Relaxed structures from a DFT study of trisilylamine adsorbed on bare cubic TaN(100), distorted

They can include metastable forms and reference structures, such as a clean host or a free molecule. Learned potentials proposed many of the starting structures, and made any amorphous part.

A slab (9 H, 49 N, 3 Si and 48 Ta atoms), relaxed in r2SCAN+rVV10 with the first 32 atoms held:
109
Lattice="12.4087 0 0 0 12.4087 0 0 0 26" pbc="T T F"
N 0 0 5
N 3.102 0 5
N 6.204 0 5
N 9.306 0 5
Ta 1.551 1.551 5
Ta 4.653 1.551 5
Ta 7.755 1.551 5
Ta 10.858 1.551 5
N 0 3.102 5
N 3.102 3.102 5
N 6.204 3.102 5
N 9.306 3.102 5
Ta 1.551 4.653 5
Ta 4.653 4.653 5
Ta 7.755 4.653 5
Ta 10.858 4.653 5
N 0 6.204 5
N 3.102 6.204 5
N 6.204 6.204 5
N 9.306 6.204 5
Ta 1.551 7.755 5
Ta 4.653 7.755 5
Ta 7.755 7.755 5
Ta 10.858 7.755 5
N 0 9.306 5
N 3.102 9.306 5
N 6.204 9.306 5
N 9.306 9.306 5
Ta 1.551 10.858 5
Ta 4.653 10.858 5
Ta 7.755 10.858 5
Ta 10.858 10.858 5
N 4.481 1.389 7.043
N 4.488 11.045 7.032
Ta 2.829 0.004 7.146
N 10.692 1.363 7.099
N 1.596 1.779 7.13
N 7.817 1.776 7.144
N 1.48 4.418 7.125
N 7.709 4.433 7.141
N 4.842 4.818 7.086
N 11.039 4.835 7.087
Ta 3.123 6.197 7.144
Ta 6.482 6.219 7.131
Ta 9.324 6.197 7.147
N 4.818 7.583 7.08
N 11.037 7.57 7.1
N 1.524 7.983 7.12
N 7.718 7.989 7.146
N 1.608 10.632 7.137
N 7.829 10.637 7.15
N 10.697 11.034 7.092
Ta 9.02 12.402 7.15
Ta 6.171 0.006 7.17
Ta 6.051 3.012 7.197
Ta 12.237 3.037 7.168
Ta 3.255 3.182 7.178
Ta 9.473 3.168 7.172
Ta 0.295 6.209 7.152
Ta 3.29 9.235 7.191
Ta 9.486 9.238 7.172
Ta 6.073 9.397 7.178
Ta 12.266 9.368 7.18
Ta 0 12.402 7.153
Ta 1.383 1.431 9.219
Ta 10.95 1.447 9.208
Ta 7.629 1.463 9.226
Ta 1.7 4.749 9.225
Ta 7.915 4.727 9.215
Ta 10.779 4.705 9.199
Ta 4.556 4.768 9.203
Ta 1.7 7.636 9.214
Ta 8.009 7.569 9.226
Ta 10.81 7.637 9.205
Ta 10.971 10.921 9.205
Ta 1.4 10.955 9.244
Ta 4.676 10.979 9.221
Ta 4.75 1.54 9.288
Ta 4.528 7.633 9.268
N 3.073 9.382 9.344
Ta 7.627 10.996 9.296
N 3.041 0.026 9.368
N 9.293 3.013 9.414
N 0.01 3.139 9.408
N 3.083 3.06 9.374
N 6.259 3.218 9.38
N 0.059 6.179 9.418
N 6.285 6.206 9.376
N 0.03 9.222 9.412
N 6.25 9.188 9.439
N 9.312 9.337 9.377
N 9.275 12.4 9.405
N 9.401 6.158 9.944
N 12.351 12.407 9.938
N 3.097 6.153 9.974
N 6.19 0.046 10.128
H 4.909 8.145 11.144
H 4.92 1.693 11.184
Si 6.056 9.364 11.178
H 7.337 10.468 11.171
N 4.869 10.646 11.503
H 2.171 10.947 11.576
Si 5.283 0.084 11.698
H 6.794 8.614 12.231
H 3.93 0.253 12.345
H 3.056 8.827 12.277
Si 3.329 10.283 12.284
H 6.261 0.362 12.781
H 3.321 10.753 13.688

A slab (9 H, 49 N, 3 Si and 48 Ta atoms), relaxed in r2SCAN+rVV10 with the first 32 atoms held:
109
Lattice="12.4087 0 0 0 12.4087 0 0 0 26" pbc="T T F"
N 0 0 5
N 3.102 0 5
N 6.204 0 5
N 9.306 0 5
Ta 1.551 1.551 5
Ta 4.653 1.551 5
Ta 7.755 1.551 5
Ta 10.858 1.551 5
N 0 3.102 5
N 3.102 3.102 5
N 6.204 3.102 5
N 9.306 3.102 5
Ta 1.551 4.653 5
Ta 4.653 4.653 5
Ta 7.755 4.653 5
Ta 10.858 4.653 5
N 0 6.204 5
N 3.102 6.204 5
N 6.204 6.204 5
N 9.306 6.204 5
Ta 1.551 7.755 5
Ta 4.653 7.755 5
Ta 7.755 7.755 5
Ta 10.858 7.755 5
N 0 9.306 5
N 3.102 9.306 5
N 6.204 9.306 5
N 9.306 9.306 5
Ta 1.551 10.858 5
Ta 4.653 10.858 5
Ta 7.755 10.858 5
Ta 10.858 10.858 5
Ta 2.939 0.006 7.14
N 4.675 1.341 7.099
N 10.872 1.373 7.133
N 1.572 1.724 7.083
N 7.766 1.724 7.116
Ta 9.47 3.094 7.117
N 1.595 4.466 7.106
N 7.772 4.458 7.138
N 4.568 4.823 7.117
N 10.835 4.834 7.128
Ta 9.128 6.18 7.118
N 4.585 7.569 7.083
N 10.82 7.574 7.142
N 7.775 7.914 7.119
N 1.602 7.951 7.094
Ta 9.47 9.319 7.108
N 1.599 10.693 7.102
N 7.771 10.671 7.091
N 10.863 11.037 7.141
N 4.672 11.059 7.072
Ta 9.173 12.405 7.137
Ta 0.185 0.001 7.218
Ta 3.286 3.055 7.164
Ta 6.075 3.112 7.209
Ta 12.316 3.112 7.212
Ta 0.128 6.207 7.181
Ta 2.869 6.207 7.154
Ta 6.268 6.196 7.207
Ta 3.313 9.349 7.182
Ta 6.058 9.296 7.217
Ta 12.319 9.296 7.212
Ta 6.36 12.38 7.282
Ta 7.708 1.511 9.201
Ta 1.382 1.675 9.249
Ta 4.78 1.741 9.201
Ta 10.973 1.664 9.237
Ta 10.959 4.548 9.235
Ta 1.428 4.556 9.227
Ta 4.786 4.745 9.234
Ta 7.647 4.74 9.237
Ta 7.647 7.607 9.229
Ta 1.42 7.814 9.214
Ta 10.978 7.85 9.242
Ta 1.361 10.686 9.234
Ta 10.978 10.724 9.236
N 3.061 6.199 9.334
Ta 4.76 7.696 9.252
N 9.329 9.286 9.332
Ta 4.793 10.762 9.295
Ta 7.68 10.966 9.255
N 9.34 0.018 9.361
N 9.311 3.109 9.383
N 3.129 3.159 9.419
N 9.309 6.196 9.353
N 3.103 9.27 9.38
N 6.106 0.081 9.549
N 12.369 6.189 9.539
N 6.324 9.251 9.468
N 3.087 12.397 9.519
N 12.37 12.395 9.499
N 6.272 3.138 9.653
N 6.223 6.191 9.925
N 12.37 3.145 9.954
N 12.39 9.259 9.97
Si 2.82 0.212 11.21
H 1.745 1.334 11.268
H 4.593 7.92 11.308
H 7.562 10.96 11.285
N 4.82 10.639 11.485
H 2.087 11.475 11.828
H 3.915 0.841 11.991
Si 4.192 9.177 12.1
Si 6.279 11.265 12.109
H 2.713 9.112 12.17
H 6.317 0.324 12.298
H 4.757 8.848 13.435
H 6.663 10.597 13.38

A slab (9 H, 49 N, 3 Si and 48 Ta atoms), relaxed in r2SCAN+rVV10 with the first 32 atoms held:
109
Lattice="12.4087 0 0 0 12.4087 0 0 0 26" pbc="T T F"
N 0 0 5
N 3.102 0 5
N 6.204 0 5
N 9.306 0 5
Ta 1.551 1.551 5
Ta 4.653 1.551 5
Ta 7.755 1.551 5
Ta 10.858 1.551 5
N 0 3.102 5
N 3.102 3.102 5
N 6.204 3.102 5
N 9.306 3.102 5
Ta 1.551 4.653 5
Ta 4.653 4.653 5
Ta 7.755 4.653 5
Ta 10.858 4.653 5
N 0 6.204 5
N 3.102 6.204 5
N 6.204 6.204 5
N 9.306 6.204 5
Ta 1.551 7.755 5
Ta 4.653 7.755 5
Ta 7.755 7.755 5
Ta 10.858 7.755 5
N 0 9.306 5
N 3.102 9.306 5
N 6.204 9.306 5
N 9.306 9.306 5
Ta 1.551 10.858 5
Ta 4.653 10.858 5
Ta 7.755 10.858 5
Ta 10.858 10.858 5
N 1.713 7.858 7.015
Ta 6.396 0.038 7.129
N 10.919 1.351 7.119
N 4.655 1.473 7.099
N 1.501 1.751 7.079
N 7.756 1.755 7.106
Ta 12.253 3.149 7.136
N 7.822 4.435 7.066
N 1.505 4.626 7.082
N 4.533 4.804 7.076
N 10.844 4.872 7.105
N 4.63 7.536 7.051
N 10.743 7.611 7.137
N 7.653 7.873 7.103
Ta 12.349 9.152 7.146
N 1.544 10.651 7.098
N 7.672 10.709 7.116
N 10.918 10.928 7.134
N 4.682 11.09 7.098
Ta 0.194 12.402 7.125
Ta 2.972 0.062 7.205
Ta 9.463 3.1 7.248
Ta 6.039 3.183 7.153
Ta 6.309 6.114 7.16
Ta 9.12 6.197 7.234
Ta 0.108 6.35 7.156
Ta 3.275 9.283 7.247
Ta 5.984 9.282 7.15
Ta 9.336 9.302 7.23
Ta 9.188 12.391 7.189
Ta 3.133 3.152 7.407
Ta 2.989 6.214 7.532
Ta 7.821 1.513 9.18
Ta 10.798 1.612 9.205
Ta 10.759 4.575 9.207
Ta 7.766 4.671 9.246
Ta 7.861 7.862 9.234
Ta 10.719 10.733 9.239
Ta 4.587 10.81 9.179
Ta 7.889 10.772 9.226
Ta 1.607 10.918 9.168
Ta 1.582 1.512 9.286
Ta 4.803 4.586 9.331
N 12.293 6.186 9.346
N 6.238 6.33 9.346
Ta 10.693 7.861 9.255
N 12.357 12.348 9.322
N 6.258 12.374 9.301
Ta 4.548 1.603 9.433
N 6.267 3.014 9.378
N 12.35 3.076 9.427
Ta 1.451 4.641 9.408
Ta 1.488 7.774 9.398
Ta 4.642 7.84 9.383
N 12.366 9.343 9.388
N 6.227 9.368 9.39
N 3.012 9.344 9.55
N 3.132 12.361 9.508
N 9.258 3.078 9.649
N 9.31 6.208 9.552
N 9.354 12.401 9.554
N 3.137 6.285 9.822
N 9.286 9.304 10.004
H 4.635 1.403 11.214
H 1.641 1.64 11.19
Si 2.999 2.675 11.245
N 2.193 4.248 11.23
H 1.293 7.673 11.161
H 4.696 7.956 11.168
H 7.507 4.665 11.256
N 4.846 4.881 11.443
Si 3.283 5.579 11.469
Si 6.343 5.173 12.151
H 6.727 6.59 12.38
H 2.973 6.469 12.594
H 3.221 2.402 12.688
H 6.618 4.373 13.369

A slab (9 H, 49 N, 3 Si and 48 Ta atoms), relaxed in rev-vdW-DF2 with the first 32 atoms held:
109
Lattice="12.4534 0 0 0 12.4534 0 0 0 26.0936" pbc="T T F"
N 0 0 5.018
N 3.113 0 5.018
N 6.226 0 5.018
N 9.339 0 5.018
Ta 1.557 1.557 5.018
Ta 4.67 1.557 5.018
Ta 7.783 1.557 5.018
Ta 10.897 1.557 5.018
N 0 3.113 5.018
N 3.113 3.113 5.018
N 6.226 3.113 5.018
N 9.339 3.113 5.018
Ta 1.557 4.67 5.018
Ta 4.67 4.67 5.018
Ta 7.783 4.67 5.018
Ta 10.897 4.67 5.018
N 0 6.226 5.018
N 3.113 6.226 5.018
N 6.226 6.226 5.018
N 9.339 6.226 5.018
Ta 1.557 7.783 5.018
Ta 4.67 7.783 5.018
Ta 7.783 7.783 5.018
Ta 10.897 7.783 5.018
N 0 9.339 5.018
N 3.113 9.339 5.018
N 6.226 9.339 5.018
N 9.339 9.339 5.018
Ta 1.557 10.897 5.018
Ta 4.67 10.897 5.018
Ta 7.783 10.897 5.018
Ta 10.897 10.897 5.018
N 4.573 1.397 7.072
N 10.811 1.383 7.14
N 4.773 4.825 7.124
N 10.993 4.848 7.124
N 4.739 7.614 7.099
N 10.985 7.612 7.135
N 1.561 7.978 7.149
N 4.587 11.073 7.062
N 10.823 11.064 7.131
Ta 2.926 0.002 7.217
Ta 6.26 0.003 7.221
N 7.821 1.744 7.177
N 1.577 1.751 7.164
Ta 3.26 3.148 7.206
Ta 6.075 3.058 7.218
Ta 9.495 3.144 7.195
Ta 12.292 3.091 7.191
N 1.515 4.473 7.157
N 7.751 4.481 7.172
Ta 0.213 6.235 7.206
Ta 3.057 6.218 7.202
Ta 6.421 6.246 7.193
Ta 9.284 6.22 7.203
N 7.767 7.984 7.171
Ta 3.295 9.311 7.22
Ta 9.501 9.316 7.195
Ta 6.092 9.382 7.199
Ta 12.318 9.36 7.202
N 1.585 10.703 7.162
N 7.815 10.713 7.168
Ta 0.069 12.45 7.214
Ta 9.13 12.445 7.208
Ta 10.838 4.714 9.244
Ta 4.587 4.774 9.25
Ta 1.411 1.453 9.278
Ta 4.754 1.545 9.333
Ta 7.662 1.478 9.284
Ta 10.965 1.467 9.256
Ta 7.921 4.736 9.273
Ta 1.676 4.758 9.281
Ta 8.014 7.611 9.278
Ta 1.668 7.673 9.269
Ta 4.561 7.673 9.306
Ta 10.863 7.679 9.253
Ta 1.431 10.985 9.292
Ta 4.677 11.02 9.273
Ta 7.676 11.04 9.347
Ta 10.986 10.95 9.251
N 3.098 3.089 9.421
N 6.271 3.212 9.423
N 3.085 9.399 9.393
N 9.345 9.365 9.421
N 3.055 0.033 9.466
N 9.317 0.001 9.496
N 9.336 3.044 9.453
N 0.002 3.139 9.453
N 0.046 6.204 9.516
N 6.296 6.229 9.459
N 6.267 9.243 9.481
N 0.012 9.277 9.457
N 3.105 6.188 9.926
N 9.429 6.181 9.9
N 12.401 12.449 9.881
N 6.212 0.048 10.162
H 4.937 1.709 11.229
H 4.918 8.173 11.181
Si 6.084 9.408 11.235
H 7.369 10.516 11.23
N 4.883 10.693 11.549
H 2.177 10.969 11.661
Si 5.313 0.093 11.758
H 6.801 8.65 12.308
H 3.968 0.267 12.434
H 3.102 8.848 12.374
Si 3.351 10.316 12.37
H 6.325 0.368 12.824
H 3.372 10.801 13.777

A slab (9 H, 49 N, 3 Si and 48 Ta atoms), relaxed in vdW-DF2 with the first 32 atoms held:
109
Lattice="12.7711 0 0 0 12.7711 0 0 0 26.7592" pbc="T T F"
N 0 0 5.146
N 3.193 0 5.146
N 6.385 0 5.146
N 9.578 0 5.146
Ta 1.596 1.596 5.146
Ta 4.789 1.596 5.146
Ta 7.981 1.596 5.146
Ta 11.175 1.596 5.146
N 0 3.193 5.146
N 3.193 3.193 5.146
N 6.385 3.193 5.146
N 9.578 3.193 5.146
Ta 1.596 4.789 5.146
Ta 4.789 4.789 5.146
Ta 7.981 4.789 5.146
Ta 11.175 4.789 5.146
N 0 6.385 5.146
N 3.193 6.385 5.146
N 6.385 6.385 5.146
N 9.578 6.385 5.146
Ta 1.596 7.981 5.146
Ta 4.789 7.981 5.146
Ta 7.981 7.981 5.146
Ta 11.175 7.981 5.146
N 0 9.578 5.146
N 3.193 9.578 5.146
N 6.385 9.578 5.146
N 9.578 9.578 5.146
Ta 1.596 11.175 5.146
Ta 4.789 11.175 5.146
Ta 7.981 11.175 5.146
Ta 11.175 11.175 5.146
N 4.566 1.438 7.21
Ta 2.849 0.011 7.347
N 10.905 1.401 7.341
N 1.474 4.505 7.348
N 5.058 4.973 7.307
N 11.464 4.955 7.298
Ta 0.391 6.389 7.34
Ta 3.309 6.383 7.34
Ta 6.763 6.396 7.332
Ta 9.733 6.361 7.325
N 5.037 7.8 7.28
N 10.907 11.329 7.297
N 4.55 11.382 7.28
Ta 9.206 12.761 7.336
Ta 12.648 12.757 7.337
Ta 6.263 0.036 7.397
N 8.044 1.84 7.378
N 1.706 1.871 7.358
Ta 6.227 3.074 7.412
Ta 12.613 3.065 7.361
Ta 3.344 3.306 7.379
Ta 9.713 3.293 7.384
N 7.874 4.515 7.37
N 11.456 7.8 7.351
N 1.542 8.257 7.356
N 7.861 8.272 7.365
Ta 9.729 9.439 7.367
Ta 3.38 9.482 7.416
Ta 6.243 9.703 7.391
Ta 12.656 9.688 7.383
N 1.724 10.91 7.36
N 8.089 10.905 7.394
Ta 1.324 1.43 9.494
Ta 11.209 1.405 9.501
Ta 7.802 1.524 9.525
Ta 11.084 4.749 9.472
Ta 8.161 4.84 9.487
Ta 1.845 4.936 9.505
Ta 4.748 4.934 9.48
Ta 8.319 7.737 9.475
Ta 11.184 7.777 9.498
Ta 1.785 7.883 9.488
Ta 4.666 7.881 9.527
Ta 11.303 11.168 9.477
Ta 1.42 11.275 9.489
Ta 4.811 11.379 9.543
N 3.096 0.052 9.639
N 12.702 3.137 9.641
N 3.169 3.2 9.6
N 0.122 6.328 9.649
N 6.503 6.401 9.606
N 9.659 9.519 9.605
N 3.181 9.697 9.632
Ta 7.812 11.336 9.551
Ta 4.785 1.66 9.667
N 9.541 3.063 9.665
N 6.448 3.328 9.667
N 0.052 9.47 9.657
N 6.413 9.472 9.717
N 9.495 12.733 9.65
N 9.716 6.293 10.22
N 12.675 12.721 10.237
N 3.236 6.345 10.264
N 6.397 0.136 10.569
H 4.705 2.003 11.425
H 7.642 10.692 11.385
H 5.12 8.393 11.479
Si 6.287 9.527 11.471
N 5.225 10.892 11.986
Si 6.114 12.458 12.257
H 7.132 8.805 12.453
H 2.678 11.509 12.536
H 3.345 9.215 12.921
H 5.172 0.518 13.025
Si 3.769 10.625 13.005
H 7.342 12.283 13.064
H 4.101 10.957 14.409

A slab (9 H, 49 N, 3 Si and 48 Ta atoms), relaxed in rev-vdW-DF2 with the first 32 atoms held:
109
Lattice="12.4534 0 0 0 12.4534 0 0 0 26.0936" pbc="T T F"
N 0 0 5.018
N 3.113 0 5.018
N 6.226 0 5.018
N 9.339 0 5.018
Ta 1.557 1.557 5.018
Ta 4.67 1.557 5.018
Ta 7.783 1.557 5.018
Ta 10.897 1.557 5.018
N 0 3.113 5.018
N 3.113 3.113 5.018
N 6.226 3.113 5.018
N 9.339 3.113 5.018
Ta 1.557 4.67 5.018
Ta 4.67 4.67 5.018
Ta 7.783 4.67 5.018
Ta 10.897 4.67 5.018
N 0 6.226 5.018
N 3.113 6.226 5.018
N 6.226 6.226 5.018
N 9.339 6.226 5.018
Ta 1.557 7.783 5.018
Ta 4.67 7.783 5.018
Ta 7.783 7.783 5.018
Ta 10.897 7.783 5.018
N 0 9.339 5.018
N 3.113 9.339 5.018
N 6.226 9.339 5.018
N 9.339 9.339 5.018
Ta 1.557 10.897 5.018
Ta 4.67 10.897 5.018
Ta 7.783 10.897 5.018
Ta 10.897 10.897 5.018
N 4.67 1.441 7.116
N 1.516 1.74 7.107
N 7.787 1.745 7.142
N 7.82 4.476 7.106
N 1.519 4.581 7.121
N 4.61 4.824 7.098
N 10.897 4.867 7.143
N 4.65 7.58 7.077
N 1.651 7.922 7.059
N 7.717 7.925 7.141
N 1.57 10.715 7.141
N 4.689 11.102 7.138
Ta 6.396 0.028 7.168
Ta 2.993 0.057 7.232
N 10.934 1.368 7.15
Ta 6.061 3.143 7.199
Ta 12.307 3.137 7.182
Ta 6.347 6.185 7.176
Ta 9.187 6.223 7.237
Ta 0.149 6.305 7.17
N 10.857 7.628 7.165
Ta 6.03 9.318 7.188
Ta 12.364 9.27 7.18
N 7.727 10.738 7.153
N 10.933 11.011 7.175
Ta 0.164 12.445 7.164
Ta 9.222 12.442 7.216
Ta 9.479 3.113 7.267
Ta 3.269 9.306 7.271
Ta 9.412 9.332 7.252
Ta 3.175 3.15 7.358
Ta 2.989 6.233 7.462
Ta 7.829 1.536 9.236
Ta 1.606 10.927 9.228
Ta 4.608 10.866 9.231
Ta 1.566 1.494 9.306
Ta 10.844 1.608 9.256
Ta 4.842 4.627 9.333
Ta 10.831 4.603 9.253
Ta 7.795 4.682 9.288
Ta 7.88 7.864 9.259
Ta 10.777 7.869 9.278
Ta 7.891 10.845 9.259
Ta 10.785 10.811 9.28
Ta 4.591 1.563 9.446
N 6.282 3.035 9.447
Ta 1.463 4.646 9.415
N 12.37 6.211 9.388
N 6.276 6.333 9.382
Ta 1.523 7.784 9.423
Ta 4.683 7.857 9.407
N 6.251 9.397 9.44
N 12.423 9.365 9.442
N 6.276 12.417 9.372
N 12.396 12.394 9.393
N 12.404 3.083 9.466
N 3.124 12.402 9.542
N 9.371 0.004 9.591
N 9.351 6.228 9.566
N 3.053 9.366 9.576
N 9.308 3.101 9.665
N 3.173 6.272 9.813
N 9.322 9.338 9.887
H 4.694 1.382 11.239
H 1.64 1.645 11.226
H 1.379 7.67 11.205
H 4.746 7.931 11.209
Si 2.988 2.682 11.272
N 2.163 4.263 11.266
H 7.512 4.878 11.321
N 4.828 4.812 11.443
Si 3.288 5.581 11.492
Si 6.288 4.599 12.265
H 3.023 6.484 12.629
H 3.244 2.408 12.721
H 6.568 3.201 12.695
H 6.534 5.564 13.376

A slab (9 H, 49 N, 3 Si and 48 Ta atoms), relaxed in vdW-DF2 with the first 32 atoms held:
109
Lattice="12.7711 0 0 0 12.7711 0 0 0 26.7592" pbc="T T F"
N 0 0 5.146
N 3.193 0 5.146
N 6.385 0 5.146
N 9.578 0 5.146
Ta 1.596 1.596 5.146
Ta 4.789 1.596 5.146
Ta 7.981 1.596 5.146
Ta 11.175 1.596 5.146
N 0 3.193 5.146
N 3.193 3.193 5.146
N 6.385 3.193 5.146
N 9.578 3.193 5.146
Ta 1.596 4.789 5.146
Ta 4.789 4.789 5.146
Ta 7.981 4.789 5.146
Ta 11.175 4.789 5.146
N 0 6.385 5.146
N 3.193 6.385 5.146
N 6.385 6.385 5.146
N 9.578 6.385 5.146
Ta 1.596 7.981 5.146
Ta 4.789 7.981 5.146
Ta 7.981 7.981 5.146
Ta 11.175 7.981 5.146
N 0 9.578 5.146
N 3.193 9.578 5.146
N 6.385 9.578 5.146
N 9.578 9.578 5.146
Ta 1.596 11.175 5.146
Ta 4.789 11.175 5.146
Ta 7.981 11.175 5.146
Ta 11.175 11.175 5.146
N 4.529 4.826 7.201
N 4.736 7.75 7.235
N 1.84 7.98 7.204
Ta 0.207 0.002 7.325
N 11.244 1.396 7.345
N 4.791 1.605 7.285
N 1.538 1.813 7.311
N 7.931 1.797 7.346
Ta 12.583 3.258 7.316
N 8.05 4.72 7.294
N 1.55 4.824 7.277
N 7.913 7.959 7.322
N 7.888 11.02 7.336
N 11.239 11.19 7.332
N 4.818 11.407 7.338
Ta 6.613 0.02 7.374
Ta 3.075 0.091 7.439
Ta 6.256 3.359 7.386
N 11.195 4.985 7.359
Ta 6.296 6.203 7.432
Ta 0.075 6.6 7.429
N 11.03 7.926 7.354
Ta 0.023 9.359 7.374
Ta 6.177 9.53 7.364
N 1.631 10.977 7.36
Ta 9.441 12.757 7.367
Ta 9.664 3.219 7.468
Ta 3.386 9.527 7.494
Ta 9.588 9.604 7.506
Ta 9.513 6.328 7.611
Ta 3.158 3.244 7.768
Ta 3.157 6.374 7.896
Ta 8.117 1.745 9.533
Ta 11.03 1.769 9.524
Ta 4.694 11.084 9.488
Ta 8.142 11.083 9.547
Ta 11.044 11.058 9.524
Ta 1.656 11.216 9.481
N 12.729 12.692 9.547
N 6.458 12.769 9.493
Ta 1.643 1.466 9.591
Ta 10.949 4.725 9.637
Ta 8.058 4.827 9.649
N 12.647 6.35 9.623
Ta 8.116 8.122 9.574
Ta 10.985 8.127 9.615
N 9.616 0.028 9.74
N 6.45 3.126 9.679
N 12.665 3.19 9.666
Ta 1.353 4.714 9.747
Ta 4.985 4.7 9.656
N 6.481 6.561 9.655
N 12.724 9.635 9.672
N 6.442 9.672 9.667
Ta 4.688 1.616 9.789
Ta 1.574 8.089 9.777
Ta 4.851 8.067 9.753
N 3.24 12.69 9.81
N 3.111 9.616 9.893
N 9.588 6.454 9.978
N 9.547 3.188 10.303
N 3.237 6.581 10.263
N 9.573 9.628 10.342
H 4.922 1.298 11.55
H 1.679 1.711 11.521
N 2.303 4.341 11.479
H 1.295 8.011 11.542
H 4.921 8.252 11.542
Si 3.06 2.711 11.592
H 7.596 5.003 11.721
N 4.959 5.022 11.795
Si 3.377 5.714 11.826
Si 6.393 4.927 12.702
H 3.259 2.463 13.044
H 3.027 6.496 13.019
H 6.638 3.625 13.362
H 6.631 6.047 13.64

A slab (48 N and 48 Ta atoms), relaxed in vdW-DF2 with the first 32 atoms held:
96
Lattice="12.7711 0 0 0 12.7711 0 0 0 26.7592" pbc="T T F"
N 0 0 5.146
N 3.193 0 5.146
N 6.385 0 5.146
N 9.578 0 5.146
Ta 1.596 1.596 5.146
Ta 4.789 1.596 5.146
Ta 7.981 1.596 5.146
Ta 11.175 1.596 5.146
N 0 3.193 5.146
N 3.193 3.193 5.146
N 6.385 3.193 5.146
N 9.578 3.193 5.146
Ta 1.596 4.789 5.146
Ta 4.789 4.789 5.146
Ta 7.981 4.789 5.146
Ta 11.175 4.789 5.146
N 0 6.385 5.146
N 3.193 6.385 5.146
N 6.385 6.385 5.146
N 9.578 6.385 5.146
Ta 1.596 7.981 5.146
Ta 4.789 7.981 5.146
Ta 7.981 7.981 5.146
Ta 11.175 7.981 5.146
N 0 9.578 5.146
N 3.193 9.578 5.146
N 6.385 9.578 5.146
N 9.578 9.578 5.146
Ta 1.596 11.175 5.146
Ta 4.789 11.175 5.146
Ta 7.981 11.175 5.146
Ta 11.175 11.175 5.146
Ta 2.804 0.002 7.333
Ta 6.255 0.008 7.34
N 4.511 1.419 7.304
N 10.896 1.408 7.326
N 5.061 4.98 7.323
N 11.451 4.966 7.303
Ta 0.388 6.383 7.334
Ta 3.323 6.393 7.335
Ta 6.774 6.388 7.334
Ta 9.711 6.377 7.334
N 5.064 7.802 7.303
N 11.448 7.794 7.324
N 4.514 11.363 7.325
N 10.893 11.351 7.305
Ta 9.189 12.769 7.331
Ta 12.636 12.762 7.336
N 1.709 1.879 7.376
N 8.078 1.873 7.367
Ta 6.236 3.082 7.381
Ta 12.619 3.07 7.372
Ta 3.341 3.313 7.373
Ta 9.718 3.305 7.382
N 1.48 4.504 7.377
N 7.872 4.508 7.366
N 1.49 8.261 7.366
N 7.863 8.267 7.376
Ta 3.336 9.466 7.381
Ta 9.723 9.456 7.372
Ta 6.231 9.698 7.372
Ta 12.625 9.692 7.381
N 1.7 10.895 7.366
N 8.089 10.893 7.378
Ta 1.315 1.438 9.503
Ta 7.758 1.491 9.499
Ta 11.201 1.454 9.487
Ta 4.854 1.565 9.48
Ta 11.103 4.816 9.478
Ta 1.873 4.947 9.502
Ta 4.758 4.924 9.485
Ta 8.199 4.895 9.496
Ta 8.258 7.823 9.501
Ta 11.144 7.842 9.485
Ta 1.814 7.877 9.496
Ta 4.72 7.953 9.478
Ta 11.241 11.202 9.479
Ta 1.375 11.281 9.498
Ta 4.816 11.314 9.487
Ta 7.7 11.334 9.505
N 3.061 0.029 9.63
N 3.235 3.207 9.646
N 12.719 3.174 9.644
N 0.128 6.355 9.629
N 6.511 6.415 9.628
N 6.337 9.594 9.645
N 9.625 9.56 9.644
N 9.444 12.74 9.63
N 9.559 3.113 9.656
N 6.398 3.27 9.658
N 0.013 9.501 9.656
N 3.175 9.657 9.657
N 6.26 0.033 10.222
N 3.314 6.418 10.215
N 9.699 6.352 10.217
N 12.646 12.737 10.22
